Relaxed crystal structures

CaCr2F10 (C2), relaxed in r2SCAN+U:
{"group": "C2", "cell": {"a": 8.905, "b": 6.433, "c": 7.421, "beta": 115.57}, "sites": [["Ca", "2a", 0, 0, 0], ["Cr", "4c", 0.005, 0.4572, 0.2553], ["F", "2a", 0, 0.3807, 0], ["F", "2b", 0, 0.5252, 0.5], ["F", "4c", 0.0133, 0.7301, 0.2026], ["F", "4c", 0.0243, 0.1833, 0.7295], ["F", "4c", 0.2191, 0.4352, 0.3689], ["F", "4c", 0.2234, 0.4843, 0.8693]]}

KCr2F7 (Imma), relaxed in r2SCAN+U:
{"group": "Imma", "cell": {"a": 7.363, "b": 10.124, "c": 7.959}, "sites": [["K", "4a", 0, 0, 0], ["Cr", "4b", 0, 0, 0.5], ["Cr", "4c", 0.25, 0.25, 0.25], ["F", "4e", 0, 0.25, 0.1697], ["F", "8h", 0, 0.0835, 0.7042], ["F", "16j", 0.1913, 0.1185, 0.4129]]}

CsCr2F5 (C2/m), relaxed in r2SCAN+U:
{"group": "I2/m", "cell": {"a": 6.573, "b": 7.578, "c": 10.933, "beta": 94.7}, "sites": [["Cs", "4i", 0.2486, 0, 0.6418], ["Cr", "2a", 0, 0, 0], ["Cr", "2d", 0.5, 0, 0], ["Cr", "4e", 0.25, 0.25, 0.25], ["F", "4i", 0.2594, 0, 0.3151], ["F", "8j", 0.0219, 0.1807, 0.1252], ["F", "8j", 0.5034, 0.1782, 0.1257]]}

CrF4 (P21/c), relaxed in r2SCAN+U:
{"group": "P2_1/c", "cell": {"a": 5.321, "b": 4.836, "c": 5.271, "beta": 116.23}, "sites": [["Cr", "2a", 0, 0, 0], ["F", "4e", 0.1099, 0.3008, 0.8475], ["F", "4e", 0.3346, 0.8638, 0.1263]]}

RbCr2F6 (C2/m), relaxed in r2SCAN+U:
{"group": "C2/m", "cell": {"a": 12.383, "b": 7.151, "c": 7.506, "beta": 122.65}, "sites": [["Rb", "4i", 0.3611, 0, 0.6168], ["Cr", "2a", 0, 0, 0], ["Cr", "2c", 0, 0, 0.5], ["Cr", "4e", 0.25, 0.25, 0], ["F", "4i", 0.0382, 0, 0.2822], ["F", "4i", 0.3296, 0, 0.0795], ["F", "8j", 0.1258, 0.1911, 0.0875], ["F", "8j", 0.1281, 0.1882, 0.6377]]}

KCr2F7 (Imma), relaxed in r2SCAN+U:
{"group": "Imma", "cell": {"a": 7.29, "b": 10.253, "c": 7.575}, "sites": [["K", "4d", 0.25, 0.25, 0.75], ["Cr", "4b", 0, 0, 0.5], ["Cr", "4c", 0.25, 0.25, 0.25], ["F", "4e", 0, 0.25, 0.1661], ["F", "8h", 0, 0.0767, 0.7217], ["F", "16j", 0.1904, 0.1223, 0.4256]]}

TlCr2F7 (Imma), relaxed in r2SCAN+U:
{"group": "Imma", "cell": {"a": 7.274, "b": 10.452, "c": 7.693}, "sites": [["Tl", "4d", 0.25, 0.25, 0.75], ["Cr", "4b", 0, 0, 0.5], ["Cr", "4c", 0.25, 0.25, 0.25], ["F", "4e", 0, 0.25, 0.1653], ["F", "8h", 0, 0.0662, 0.7234], ["F", "16j", 0.1866, 0.1228, 0.4213]]}

CsCr2F6 (C2/m), relaxed in r2SCAN+U:
{"group": "C2/m", "cell": {"a": 12.537, "b": 7.4, "c": 7.562, "beta": 124.7}, "sites": [["Cs", "4i", 0.3787, 0, 0.626], ["Cr", "2a", 0, 0, 0], ["Cr", "2c", 0, 0, 0.5], ["Cr", "4e", 0.25, 0.25, 0], ["F", "4i", 0.0877, 0, 0.3607], ["F", "4i", 0.3175, 0, 0.0614], ["F", "8j", 0.1166, 0.1913, 0.691], ["F", "8j", 0.1299, 0.1956, 0.0763]]}
